Relaxed structures from a DFT study of the ligand transfer F* + HBr → Br* + HF, which hands Br to a top Al atom (originally bonded to 5 F) on α-AlF3(01-12) at its fivefold site

They can include metastable forms and reference structures, such as a clean host or a free molecule. Learned potentials proposed many of the starting structures, and made any amorphous part.

A slab (Al48BrF144H), relaxed in r2SCAN+rVV10 with the first 56 atoms held:
194
Lattice="13.872 0 0 0.5614 13.8607 0 0 0 25" pbc="T T F"
F 6.68 0.451 6
F 13.616 0.451 6.001
F 3.353 3.916 6
F 10.285 3.914 6.001
F 6.958 7.379 6.001
F 13.898 7.383 6
F 3.633 10.847 6
F 10.57 10.849 6.001
F 1.965 0.369 7.363
F 8.901 0.369 7.363
F 3.991 1.794 7.396
F 10.927 1.794 7.397
F 5.574 3.834 7.363
F 12.509 3.834 7.362
F 0.663 5.26 7.395
F 7.6 5.259 7.396
F 2.246 7.3 7.363
F 9.181 7.299 7.362
F 4.272 8.725 7.396
F 11.207 8.725 7.395
F 5.854 10.765 7.363
F 12.791 10.765 7.363
F 0.944 12.19 7.396
F 7.88 12.19 7.396
Al 0.153 0.141 7.579
Al 7.089 0.141 7.579
Al 3.762 3.606 7.579
Al 10.697 3.606 7.58
Al 0.434 7.072 7.579
Al 7.37 7.071 7.579
Al 4.042 10.536 7.579
Al 10.978 10.537 7.579
Al 3.605 0.18 7.966
Al 10.541 0.18 7.967
Al 0.277 3.646 7.966
Al 7.214 3.645 7.967
Al 3.886 7.111 7.966
Al 10.822 7.111 7.965
Al 0.559 10.576 7.966
Al 7.494 10.576 7.966
F 6.93 1.913 8.076
F 13.866 1.913 8.076
F 2.002 3.298 8.083
F 8.938 3.297 8.086
F 3.603 5.378 8.076
F 10.539 5.378 8.075
F 5.611 6.763 8.085
F 12.546 6.763 8.082
F 7.211 8.843 8.075
F 14.147 8.843 8.077
F 2.283 10.227 8.084
F 9.219 10.228 8.083
F 3.883 12.308 8.076
F 10.819 12.308 8.077
F 5.891 13.693 8.084
F 12.827 13.693 8.084
F 4.142 3.338 9.418
F 0.814 6.804 9.421
F 7.747 6.808 9.424
F 4.42 10.271 9.424
F 11.356 10.265 9.419
F 1.095 13.73 9.422
F 8.03 13.733 9.422
F 11.057 3.355 9.46
F 3.293 0.603 9.616
F 10.223 0.606 9.612
F 6.922 4.074 9.617
F 13.843 4.068 9.614
F 3.572 7.538 9.614
F 10.51 7.519 9.618
F 7.18 11.001 9.614
F 14.116 11.002 9.615
F 5.46 0.599 10.881
F 12.395 0.587 10.876
F 0.681 2.008 10.874
F 7.608 2.015 10.878
F 2.135 4.065 10.869
F 4.276 5.485 10.877
F 11.211 5.473 10.938
F 5.735 7.534 10.877
F 12.673 7.525 10.87
F 0.947 8.947 10.878
F 7.881 8.95 10.88
F 2.41 10.995 10.877
F 9.344 10.995 10.877
F 4.557 12.413 10.882
F 11.492 12.405 10.864
F 9.076 4.063 10.952
Al 0.277 0.276 11.138
Al 7.212 0.278 11.137
Al 3.883 3.744 11.134
Al 0.551 7.204 11.138
Al 7.487 7.209 11.142
Al 4.161 10.673 11.14
Al 11.096 10.668 11.134
Al 10.829 3.732 11.221
Al 3.745 0.282 11.35
Al 10.679 0.271 11.333
Al 0.424 3.74 11.348
Al 0.696 10.674 11.348
Al 7.63 10.676 11.349
Al 7.353 3.747 11.354
Al 4.023 7.212 11.35
Al 10.959 7.206 11.355
F 3.494 2.043 11.612
F 10.435 2.015 11.633
F 5.596 3.418 11.593
F 12.559 3.393 11.609
F 7.094 5.513 11.613
F 14.043 5.504 11.613
F 2.269 6.889 11.61
F 9.202 6.894 11.616
F 3.772 8.977 11.614
F 10.708 8.976 11.605
F 5.877 10.354 11.613
F 12.814 10.353 11.611
F 7.382 12.44 11.613
F 14.321 12.438 11.616
F 2.553 13.814 11.616
F 9.489 13.806 11.611
F 6.919 0.742 12.877
F 13.831 0.742 12.878
F 3.586 4.209 12.87
F 7.174 7.681 12.877
F 14.116 7.682 12.869
F 3.854 11.139 12.878
F 10.79 11.142 12.873
F 10.597 4.126 12.977
F 4.14 0.007 13.067
F 0.838 3.452 13.058
F 7.691 3.466 13.069
F 4.41 6.943 13.07
F 11.361 6.971 13.066
F 1.09 10.409 13.068
F 8.017 10.401 13.07
F 11.626 13.811 13.056
F 2.126 0.642 14.403
F 4.286 2.141 14.402
F 11.198 2.066 14.405
F 5.723 4.111 14.436
F 12.71 4.092 14.399
F 0.958 5.614 14.354
F 7.867 5.62 14.416
F 2.398 7.577 14.424
F 9.329 7.596 14.409
F 4.541 9.079 14.414
F 11.5 9.077 14.406
F 6.004 11.032 14.434
F 12.944 11.044 14.4
F 1.225 12.546 14.419
F 8.155 12.537 14.39
Al 0.387 0.424 14.523
Al 7.3 0.409 14.527
F 9.061 0.609 14.491
Al 3.989 3.881 14.519
Al 0.656 7.343 14.516
Al 7.591 7.353 14.524
Al 4.26 10.814 14.528
Al 11.205 10.799 14.515
Al 10.971 3.841 14.727
Al 10.838 0.355 14.848
Al 3.885 0.402 14.905
Al 0.574 3.875 14.892
Al 7.488 3.865 14.904
Al 4.16 7.329 14.914
Al 11.098 7.329 14.9
Al 0.834 10.792 14.907
Al 7.773 10.793 14.909
F 9.244 3.517 15.015
F 5.679 0.071 15.098
F 12.625 0.081 15.105
F 7.165 2.047 15.132
F 0.257 2.061 15.148
F 2.37 3.536 15.075
F 3.847 5.529 15.124
F 10.764 5.569 15.077
F 5.961 7.031 15.096
F 12.908 7.014 15.098
F 0.523 8.995 15.12
F 7.458 9.001 15.139
F 2.632 10.493 15.102
F 9.578 10.488 15.087
F 11.083 12.448 15.146
F 4.129 12.463 15.126
F 10.569 0.724 16.523
F 3.592 0.827 16.485
F 7.221 4.266 16.496
F 0.379 4.353 16.473
F 3.875 7.749 16.496
F 10.817 7.766 16.482
F 0.521 11.213 16.485
F 7.512 11.241 16.488
H 10.894 1.954 16.964
Br 11.357 3.411 17.195

A slab (Al48BrF143), relaxed in r2SCAN+rVV10 with the first 56 atoms held:
192
Lattice="13.872 0 0 0.5614 13.8607 0 0 0 25" pbc="T T F"
F 6.68 0.451 6
F 13.616 0.451 6.001
F 3.353 3.916 6
F 10.285 3.914 6.001
F 6.958 7.379 6.001
F 13.898 7.383 6
F 3.633 10.847 6
F 10.57 10.849 6.001
F 1.965 0.369 7.363
F 8.901 0.369 7.363
F 3.991 1.794 7.396
F 10.927 1.794 7.397
F 5.574 3.834 7.363
F 12.509 3.834 7.362
F 0.663 5.26 7.395
F 7.6 5.259 7.396
F 2.246 7.3 7.363
F 9.181 7.299 7.362
F 4.272 8.725 7.396
F 11.207 8.725 7.395
F 5.854 10.765 7.363
F 12.791 10.765 7.363
F 0.944 12.19 7.396
F 7.88 12.19 7.396
Al 0.153 0.141 7.579
Al 7.089 0.141 7.579
Al 3.762 3.606 7.579
Al 10.697 3.606 7.58
Al 0.434 7.072 7.579
Al 7.37 7.071 7.579
Al 4.042 10.536 7.579
Al 10.978 10.537 7.579
Al 3.605 0.18 7.966
Al 10.541 0.18 7.967
Al 0.277 3.646 7.966
Al 7.214 3.645 7.967
Al 3.886 7.111 7.966
Al 10.822 7.111 7.965
Al 0.559 10.576 7.966
Al 7.494 10.576 7.966
F 6.93 1.913 8.076
F 13.866 1.913 8.076
F 2.002 3.298 8.083
F 8.938 3.297 8.086
F 3.603 5.378 8.076
F 10.539 5.378 8.075
F 5.611 6.763 8.085
F 12.546 6.763 8.082
F 7.211 8.843 8.075
F 14.147 8.843 8.077
F 2.283 10.227 8.084
F 9.219 10.228 8.083
F 3.883 12.308 8.076
F 10.819 12.308 8.077
F 5.891 13.693 8.084
F 12.827 13.693 8.084
F 4.139 3.34 9.423
F 11.076 3.339 9.425
F 0.812 6.805 9.423
F 7.748 6.805 9.425
F 4.42 10.27 9.425
F 11.357 10.267 9.422
F 1.093 13.735 9.424
F 8.028 13.735 9.424
F 3.293 0.602 9.616
F 10.23 0.605 9.615
F 6.904 4.068 9.616
F 13.84 4.067 9.616
F 3.576 7.533 9.616
F 10.511 7.532 9.615
F 7.183 10.996 9.616
F 14.121 10.998 9.617
F 5.457 0.596 10.878
F 12.395 0.597 10.877
F 0.67 2.014 10.885
F 7.604 2.014 10.884
F 2.131 4.061 10.881
F 9.068 4.062 10.885
F 4.277 5.48 10.884
F 11.214 5.479 10.882
F 5.739 7.528 10.882
F 12.675 7.526 10.88
F 0.949 8.946 10.885
F 7.886 8.945 10.886
F 2.411 10.992 10.884
F 9.347 10.99 10.878
F 4.557 12.409 10.885
F 11.494 12.409 10.876
Al 0.274 0.276 11.142
Al 7.209 0.275 11.142
Al 3.883 3.74 11.141
Al 10.819 3.74 11.145
Al 0.555 7.206 11.141
Al 7.491 7.205 11.143
Al 4.164 10.67 11.143
Al 11.099 10.67 11.138
Al 10.681 0.277 11.349
Al 3.745 0.278 11.352
Al 0.418 3.743 11.354
Al 7.353 3.743 11.353
Al 4.026 7.209 11.353
Al 10.962 7.207 11.352
Al 0.698 10.675 11.354
Al 7.634 10.674 11.354
F 3.495 2.041 11.614
F 10.432 2.04 11.615
F 5.599 3.419 11.61
F 12.537 3.418 11.612
F 7.103 5.507 11.615
F 14.04 5.507 11.615
F 2.272 6.885 11.611
F 9.208 6.884 11.611
F 3.776 8.972 11.616
F 10.713 8.971 11.613
F 5.881 10.349 11.613
F 12.816 10.35 11.611
F 7.384 12.436 11.614
F 14.319 12.438 11.616
F 2.552 13.814 11.612
F 9.489 13.813 11.607
F 6.898 0.735 12.879
F 13.84 0.738 12.881
F 3.576 4.202 12.878
F 10.524 4.207 12.882
F 7.187 7.671 12.881
F 14.121 7.669 12.877
F 3.862 11.132 12.881
F 10.792 11.136 12.874
F 4.134 0.006 13.071
F 0.802 3.469 13.074
F 7.742 3.471 13.069
F 4.418 6.938 13.072
F 11.349 6.93 13.07
F 1.085 10.406 13.074
F 8.023 10.404 13.074
F 11.643 13.857 13.062
F 2.118 0.626 14.419
F 9.062 0.631 14.356
F 4.267 2.137 14.411
F 11.195 2.132 14.38
F 5.729 4.089 14.414
F 12.664 4.082 14.442
F 0.939 5.602 14.406
F 7.868 5.606 14.411
F 2.402 7.555 14.414
F 9.337 7.554 14.428
F 4.544 9.07 14.422
F 11.484 9.067 14.392
F 6.011 11.021 14.433
F 12.943 11.023 14.425
F 1.209 12.538 14.428
F 8.162 12.537 14.418
Al 0.375 0.414 14.531
Al 7.316 0.412 14.53
Al 3.987 3.874 14.527
Al 10.921 3.877 14.537
Al 0.66 7.339 14.526
Al 7.593 7.343 14.532
Al 4.267 10.807 14.532
Al 11.203 10.802 14.521
Al 3.885 0.394 14.915
Al 10.807 0.4 14.904
Al 0.561 3.859 14.922
Al 7.491 3.859 14.914
Al 4.163 7.321 14.917
Al 11.105 7.325 14.914
Al 0.836 10.786 14.921
Al 7.778 10.791 14.922
F 5.686 0.09 15.099
F 12.607 0.098 15.092
F 0.253 2.057 15.141
F 7.197 2.056 15.127
F 2.36 3.549 15.096
F 9.288 3.564 15.084
F 3.862 5.52 15.127
F 10.8 5.525 15.141
F 5.964 7.023 15.102
F 12.904 7.017 15.092
F 0.535 8.985 15.13
F 7.472 8.99 15.136
F 2.637 10.49 15.1
F 9.579 10.482 15.097
F 4.142 12.455 15.129
F 11.072 12.459 15.112
F 3.59 0.814 16.494
F 0.288 4.291 16.501
F 7.197 4.279 16.493
F 3.862 7.732 16.497
F 10.827 7.766 16.491
F 0.539 11.198 16.502
F 7.497 11.215 16.502
Br 10.351 0.983 17.091

A slab (Al48BrF143), relaxed in r2SCAN+rVV10 with the first 56 atoms held:
192
Lattice="13.872 0 0 0.5614 13.8607 0 0 0 30" pbc="T T F"
F 6.68 0.451 6
F 13.616 0.451 6.001
F 3.353 3.916 6
F 10.285 3.914 6.001
F 6.958 7.379 6.001
F 13.898 7.383 6
F 3.633 10.847 6
F 10.57 10.849 6
F 1.965 0.369 7.363
F 8.901 0.369 7.363
F 3.991 1.794 7.396
F 10.927 1.794 7.397
F 5.574 3.834 7.363
F 12.509 3.834 7.362
F 0.663 5.26 7.395
F 7.6 5.259 7.396
F 2.246 7.3 7.363
F 9.181 7.299 7.362
F 4.272 8.725 7.396
F 11.207 8.725 7.395
F 5.854 10.765 7.363
F 12.791 10.765 7.363
F 0.944 12.19 7.396
F 7.88 12.19 7.396
Al 0.153 0.141 7.579
Al 7.089 0.141 7.579
Al 3.762 3.606 7.579
Al 10.697 3.606 7.58
Al 0.434 7.072 7.579
Al 7.37 7.071 7.579
Al 4.042 10.536 7.579
Al 10.978 10.537 7.579
Al 3.605 0.18 7.966
Al 10.541 0.18 7.967
Al 0.277 3.646 7.966
Al 7.214 3.645 7.967
Al 3.886 7.111 7.966
Al 10.822 7.111 7.965
Al 0.559 10.576 7.966
Al 7.494 10.576 7.966
F 6.93 1.913 8.076
F 13.866 1.913 8.076
F 2.002 3.298 8.083
F 8.938 3.297 8.086
F 3.603 5.378 8.076
F 10.539 5.378 8.075
F 5.611 6.763 8.085
F 12.546 6.763 8.082
F 7.211 8.843 8.075
F 14.147 8.843 8.077
F 2.283 10.227 8.084
F 9.219 10.228 8.083
F 3.883 12.308 8.076
F 10.819 12.308 8.077
F 5.891 13.693 8.084
F 12.827 13.693 8.084
F 11.083 3.343 9.432
F 4.11 3.358 9.435
F 0.808 6.811 9.427
F 7.747 6.811 9.428
F 4.42 10.271 9.423
F 11.355 10.268 9.425
F 1.092 13.738 9.427
F 8.038 13.716 9.412
F 3.288 0.6 9.612
F 10.233 0.604 9.617
F 6.912 4.095 9.596
F 13.844 4.061 9.623
F 3.581 7.522 9.621
F 10.509 7.53 9.617
F 7.183 10.982 9.62
F 14.116 10.999 9.618
F 7.635 2 10.839
F 5.467 0.588 10.853
F 12.397 0.599 10.888
F 0.673 2.02 10.899
F 2.123 4.069 10.911
F 9.081 4.063 10.858
F 4.282 5.478 10.93
F 11.216 5.481 10.902
F 5.741 7.523 10.896
F 12.669 7.531 10.88
F 7.873 8.931 10.924
F 0.943 8.952 10.897
F 2.406 11 10.876
F 9.342 10.98 10.884
F 4.563 12.41 10.872
F 11.492 12.41 10.881
Al 0.281 0.281 11.145
Al 7.215 0.269 11.12
Al 0.549 7.209 11.146
Al 4.157 10.677 11.139
Al 11.097 10.672 11.141
Al 3.877 3.736 11.188
Al 10.823 3.741 11.158
Al 7.486 7.188 11.15
Al 3.752 0.279 11.34
Al 7.358 3.727 11.301
Al 10.684 0.28 11.353
Al 0.419 3.749 11.375
Al 4.02 7.21 11.362
Al 10.96 7.209 11.354
Al 0.696 10.682 11.356
Al 7.627 10.668 11.358
F 5.616 3.342 11.507
F 3.484 2.024 11.61
F 10.43 2.042 11.621
F 12.535 3.422 11.63
F 7.12 5.484 11.601
F 14.03 5.513 11.621
F 2.263 6.895 11.617
F 9.207 6.882 11.615
F 3.768 8.983 11.604
F 10.712 8.973 11.62
F 5.873 10.355 11.62
F 12.813 10.357 11.619
F 7.388 12.433 11.611
F 14.317 12.445 11.621
F 2.559 13.803 11.611
F 9.491 13.809 11.609
F 6.907 0.749 12.852
F 13.849 0.754 12.883
F 3.567 4.147 12.918
F 10.512 4.21 12.913
F 7.175 7.58 12.92
F 14.091 7.674 12.883
F 10.784 11.146 12.878
F 3.848 11.163 12.874
F 7.843 3.456 13.003
F 4.184 0.011 13.052
F 11.068 -0.001 13.074
F 0.774 3.481 13.111
F 11.34 6.938 13.081
F 4.411 6.995 13.08
F 1.094 10.426 13.08
F 8.012 10.382 13.078
F 5.796 4.368 13.719
F 2.162 0.654 14.343
F 8.145 12.523 14.345
F 9.052 0.582 14.422
F 11.053 2.14 14.376
F 4.439 2.172 14.356
F 0.895 5.613 14.425
F 9.29 7.48 14.395
F 2.366 7.562 14.392
F 4.496 9.121 14.405
F 11.446 9.073 14.407
F 6.003 11.027 14.436
F 12.941 11.02 14.4
Al 0.417 0.445 14.526
Al 7.312 0.39 14.494
Al 0.627 7.348 14.533
Al 11.202 10.815 14.522
Al 4.25 10.859 14.529
F 1.214 12.567 14.451
Al 4.234 3.932 14.596
Al 10.842 3.876 14.59
F 12.618 4.005 14.602
Al 7.552 7.367 14.59
Al 7.238 3.847 14.71
F 7.724 5.599 14.821
Al 10.819 0.403 14.918
Al 3.92 0.459 14.871
Al 11.071 7.326 14.912
Al 4.117 7.382 14.913
Al 0.828 10.804 14.923
Al 7.773 10.811 14.912
F 7.198 2.071 15.034
Al 0.66 3.857 14.961
F 5.713 0.086 15.114
F 12.624 0.167 15.074
F 2.502 3.596 15.092
F 9.122 3.654 15.139
F 3.945 5.591 15.111
F 12.869 7.045 15.122
F 0.526 9 15.133
F 2.627 10.544 15.124
F 9.576 10.522 15.104
F 4.154 12.508 15.119
F 11.11 12.465 15.144
F 0.351 2.059 15.192
F 10.762 5.533 15.163
F 5.918 7.158 15.159
F 7.51 9.017 15.167
F 5.812 3.873 15.878
F 3.598 0.901 16.438
F 0.424 4.291 16.545
F 3.778 7.811 16.485
F 10.725 7.77 16.477
F 0.494 11.213 16.498
F 7.501 11.275 16.484
Br 10.419 1.024 17.116

A slab (Al48BrF143), relaxed in r2SCAN+rVV10 with the first 56 atoms held:
192
Lattice="13.872 0 0 0.5614 13.8607 0 0 0 30" pbc="T T F"
F 6.68 0.451 6
F 13.616 0.451 6.001
F 3.353 3.916 6
F 10.285 3.914 6.001
F 6.958 7.379 6.001
F 13.898 7.383 6
F 3.633 10.847 6
F 10.57 10.849 6
F 1.965 0.369 7.363
F 8.901 0.369 7.363
F 3.991 1.794 7.396
F 10.927 1.794 7.397
F 5.574 3.834 7.363
F 12.509 3.834 7.362
F 0.663 5.26 7.395
F 7.6 5.259 7.396
F 2.246 7.3 7.363
F 9.181 7.299 7.362
F 4.272 8.725 7.396
F 11.207 8.725 7.395
F 5.854 10.765 7.363
F 12.791 10.765 7.363
F 0.944 12.19 7.396
F 7.88 12.19 7.396
Al 0.153 0.141 7.579
Al 7.089 0.141 7.579
Al 3.762 3.606 7.579
Al 10.697 3.606 7.58
Al 0.434 7.072 7.579
Al 7.37 7.071 7.579
Al 4.042 10.536 7.579
Al 10.978 10.537 7.579
Al 3.605 0.18 7.966
Al 10.541 0.18 7.967
Al 0.277 3.646 7.966
Al 7.214 3.645 7.967
Al 3.886 7.111 7.966
Al 10.822 7.111 7.965
Al 0.559 10.576 7.966
Al 7.494 10.576 7.966
F 6.93 1.913 8.076
F 13.866 1.913 8.076
F 2.002 3.298 8.083
F 8.938 3.297 8.086
F 3.603 5.378 8.076
F 10.539 5.378 8.075
F 5.611 6.763 8.085
F 12.546 6.763 8.082
F 7.211 8.843 8.075
F 14.147 8.843 8.077
F 2.283 10.227 8.084
F 9.219 10.228 8.083
F 3.883 12.308 8.076
F 10.819 12.308 8.077
F 5.891 13.693 8.084
F 12.827 13.693 8.084
F 4.131 3.345 9.422
F 11.064 3.364 9.442
F 0.81 6.813 9.429
F 7.747 6.794 9.417
F 4.416 10.269 9.431
F 11.362 10.256 9.426
F 1.099 13.729 9.416
F 8.001 13.749 9.473
F 3.322 0.605 9.619
F 10.225 0.592 9.605
F 6.908 4.063 9.616
F 13.844 4.073 9.615
F 3.573 7.544 9.616
F 10.514 7.53 9.622
F 7.146 11.033 9.585
F 14.13 10.993 9.623
F 7.878 8.939 10.801
F 12.401 0.592 10.856
F 0.679 2.016 10.876
F 7.599 2.006 10.935
F 2.124 4.074 10.877
F 9.063 4.076 10.915
F 4.268 5.493 10.88
F 11.212 5.491 10.915
F 5.735 7.54 10.883
F 12.672 7.539 10.896
F 0.947 8.952 10.9
F 2.423 10.999 10.932
F 9.35 10.982 10.852
F 4.567 12.406 10.884
F 11.502 12.386 10.854
F 5.473 0.593 10.969
Al 0.277 0.281 11.13
Al 3.87 3.747 11.14
Al 0.55 7.207 11.148
Al 7.486 7.203 11.129
Al 4.174 10.675 11.149
Al 11.103 10.669 11.144
Al 10.815 3.741 11.192
Al 7.224 0.272 11.254
Al 10.686 0.266 11.322
Al 7.343 3.742 11.349
Al 7.632 10.666 11.25
Al 3.749 0.285 11.359
Al 0.414 3.743 11.359
Al 4.021 7.215 11.351
Al 10.959 7.21 11.368
Al 0.696 10.68 11.363
F 3.479 2.05 11.614
F 10.414 2.022 11.57
F 5.579 3.435 11.595
F 12.545 3.406 11.602
F 7.086 5.523 11.603
F 14.038 5.512 11.62
F 2.271 6.898 11.621
F 9.198 6.908 11.623
F 3.779 8.981 11.627
F 10.704 8.981 11.624
F 5.9 10.329 11.6
F 12.812 10.356 11.638
F 7.394 12.388 11.632
F 14.318 12.44 11.616
F 2.553 13.807 11.59
F 9.516 13.768 11.6
F 13.851 0.741 12.866
F 3.558 4.231 12.875
F 10.582 4.213 12.923
F 7.19 7.724 12.876
F 14.118 7.674 12.888
F 3.972 11.14 12.916
F 10.746 11.128 12.917
F 7.019 0.638 13.011
F 7.681 3.486 13.046
F 8.037 10.248 12.959
F 11.677 13.731 13.004
F 0.811 3.475 13.079
F 4.42 6.95 13.077
F 11.342 6.996 13.104
F 1.088 10.414 13.087
F 4.661 13.854 13.065
F 11.261 2.084 13.948
F 7.844 5.619 14.326
F 8.084 12.393 14.276
F 2.134 0.635 14.379
F 9.151 0.65 14.359
F 4.257 2.169 14.397
F 5.701 4.151 14.409
F 0.923 5.616 14.432
F 2.397 7.578 14.434
F 4.581 9.096 14.379
F 12.937 11.061 14.415
F 1.246 12.536 14.436
Al 0.406 0.419 14.51
Al 3.977 3.901 14.521
F 12.689 4.039 14.476
Al 0.649 7.347 14.537
Al 7.598 7.324 14.512
F 9.327 7.562 14.45
Al 10.948 3.739 14.627
F 11.401 9.136 14.551
Al 7.835 10.723 14.621
Al 4.262 10.811 14.586
Al 11.202 10.884 14.575
Al 7.39 0.364 14.831
Al 10.874 0.497 14.752
F 6.077 10.984 14.814
Al 3.898 0.422 14.896
F 9.235 3.547 14.942
Al 0.557 3.853 14.946
Al 7.466 3.855 14.874
Al 4.163 7.341 14.907
Al 0.832 10.798 14.918
F 5.626 0.058 15.031
F 12.63 0.072 15.032
Al 11.088 7.27 14.958
F 7.134 2.112 15.099
F 2.361 3.577 15.106
F 10.816 5.471 15.139
F 3.852 5.558 15.144
F 12.892 7.05 15.124
F 5.983 7.085 15.117
F 0.52 9.002 15.13
F 2.636 10.465 15.118
F 4.127 12.449 15.143
F 0.285 2.04 15.156
F 7.536 9.043 15.165
F 9.512 10.602 15.203
F 11.105 12.546 15.202
F 7.231 4.383 16.438
F 8.379 13.709 16.368
F 3.552 0.826 16.473
F 0.319 4.282 16.532
F 10.763 7.672 16.538
F 3.91 7.829 16.477
F 0.524 11.206 16.5
Br 10.96 1.951 16.718

A slab (Al48BrF143), relaxed in r2SCAN+rVV10 with the first 56 atoms held:
192
Lattice="13.872 0 0 0.5614 13.8607 0 0 0 30" pbc="T T F"
F 6.68 0.451 6
F 13.616 0.451 6.001
F 3.353 3.916 6
F 10.285 3.914 6.001
F 6.958 7.379 6.001
F 13.898 7.383 6
F 3.633 10.847 6
F 10.57 10.849 6
F 1.965 0.369 7.363
F 8.901 0.369 7.363
F 3.991 1.794 7.396
F 10.927 1.794 7.397
F 5.574 3.834 7.363
F 12.509 3.834 7.362
F 0.663 5.26 7.395
F 7.6 5.259 7.396
F 2.246 7.3 7.363
F 9.181 7.299 7.362
F 4.272 8.725 7.396
F 11.207 8.725 7.395
F 5.854 10.765 7.363
F 12.791 10.765 7.363
F 0.944 12.19 7.396
F 7.88 12.19 7.396
Al 0.153 0.141 7.579
Al 7.089 0.141 7.579
Al 3.762 3.606 7.579
Al 10.697 3.606 7.58
Al 0.434 7.072 7.579
Al 7.37 7.071 7.579
Al 4.042 10.536 7.579
Al 10.978 10.537 7.579
Al 3.605 0.18 7.966
Al 10.541 0.18 7.967
Al 0.277 3.646 7.966
Al 7.214 3.645 7.967
Al 3.886 7.111 7.966
Al 10.822 7.111 7.965
Al 0.559 10.576 7.966
Al 7.494 10.576 7.966
F 6.93 1.913 8.076
F 13.866 1.913 8.076
F 2.002 3.298 8.083
F 8.938 3.297 8.086
F 3.603 5.378 8.076
F 10.539 5.378 8.075
F 5.611 6.763 8.085
F 12.546 6.763 8.082
F 7.211 8.843 8.075
F 14.147 8.843 8.077
F 2.283 10.227 8.084
F 9.219 10.228 8.083
F 3.883 12.308 8.076
F 10.819 12.308 8.077
F 5.891 13.693 8.084
F 12.827 13.693 8.084
F 4.137 3.338 9.418
F 11.065 3.349 9.444
F 0.806 6.806 9.426
F 7.751 6.803 9.423
F 4.419 10.268 9.423
F 11.358 10.264 9.419
F 1.093 13.735 9.423
F 8.028 13.729 9.42
F 3.295 0.602 9.615
F 10.233 0.617 9.615
F 6.908 4.076 9.612
F 13.837 4.071 9.615
F 3.579 7.534 9.616
F 10.525 7.515 9.625
F 7.18 10.997 9.613
F 14.121 10.999 9.616
F 11.5 12.414 10.846
F 5.458 0.593 10.882
F 12.396 0.601 10.881
F 0.675 2.015 10.88
F 7.602 2.011 10.867
F 2.132 4.068 10.87
F 9.069 4.059 10.921
F 4.279 5.48 10.88
F 11.216 5.476 10.917
F 5.745 7.531 10.884
F 12.673 7.523 10.921
F 0.948 8.946 10.877
F 7.888 8.941 10.877
F 2.413 10.99 10.887
F 9.347 10.991 10.87
F 4.558 12.409 10.881
Al 0.275 0.276 11.14
Al 7.212 0.271 11.137
Al 3.877 3.74 11.136
Al 0.56 7.207 11.144
Al 7.494 7.202 11.14
Al 4.166 10.669 11.14
Al 11.099 10.677 11.134
Al 10.822 3.74 11.178
Al 10.685 0.274 11.35
Al 0.42 3.745 11.348
Al 7.342 3.74 11.339
Al 7.636 10.67 11.345
Al 3.744 0.278 11.352
Al 4.032 7.208 11.351
Al 10.96 7.202 11.38
Al 0.697 10.674 11.354
F 3.488 2.041 11.611
F 10.437 2.038 11.642
F 5.589 3.413 11.588
F 12.544 3.412 11.614
F 7.096 5.506 11.608
F 14.046 5.509 11.619
F 2.279 6.884 11.61
F 9.208 6.881 11.618
F 3.778 8.97 11.616
F 10.702 8.973 11.605
F 5.884 10.345 11.607
F 12.814 10.353 11.611
F 7.387 12.432 11.611
F 14.318 12.438 11.612
F 2.552 13.812 11.61
F 9.493 13.811 11.603
F 6.917 0.726 12.874
F 13.844 0.739 12.877
F 3.586 4.199 12.878
F 10.545 4.21 12.939
F 7.215 7.662 12.884
F 14.15 7.687 12.878
F 3.875 11.129 12.877
F 10.804 11.206 12.854
F 7.672 3.445 13.048
F 4.129 0.008 13.07
F 0.839 3.478 13.059
F 4.437 6.93 13.066
F 11.305 6.885 13.126
F 1.077 10.398 13.074
F 8.028 10.387 13.059
F 11.634 13.831 13.066
F 11.528 9.121 14.089
F 12.674 4.103 14.325
F 2.124 0.634 14.439
F 9.063 0.612 14.433
F 4.262 2.136 14.425
F 11.291 2.063 14.395
F 0.94 5.629 14.427
F 7.905 5.58 14.375
F 2.436 7.574 14.403
F 4.589 9.062 14.409
F 6.032 11.025 14.429
F 1.25 12.531 14.375
F 8.175 12.515 14.406
Al 0.383 0.405 14.525
Al 7.318 0.389 14.525
Al 3.977 3.873 14.533
F 5.721 4.092 14.464
Al 7.615 7.313 14.532
Al 0.7 7.372 14.523
F 9.366 7.562 14.517
Al 4.293 10.799 14.523
Al 11.22 10.814 14.495
F 12.963 11.032 14.495
Al 10.943 3.761 14.583
Al 3.891 0.384 14.919
Al 10.835 0.356 14.917
F 9.25 3.358 14.921
Al 7.497 3.818 14.884
Al 0.541 3.865 14.889
Al 4.193 7.319 14.908
Al 11.163 7.542 14.917
Al 0.874 10.807 14.928
Al 7.798 10.767 14.903
F 9.601 10.441 15.043
F 5.686 0.05 15.081
F 12.64 0.035 15.102
F 7.14 2.026 15.129
F 0.235 2.058 15.109
F 2.346 3.561 15.1
F 3.852 5.526 15.122
F 5.989 6.984 15.098
F 12.926 7.113 15.067
F 7.47 8.969 15.118
F 2.669 10.466 15.08
F 4.145 12.444 15.123
F 11.064 12.439 15.144
F 0.583 9.009 15.157
Br 10.784 5.418 16.238
F 11.022 8.399 16.353
F 3.62 0.796 16.504
F 10.559 0.819 16.489
F 0.227 4.269 16.469
F 7.311 4.265 16.473
F 3.902 7.742 16.488
F 7.54 11.178 16.491
F 0.643 11.259 16.508
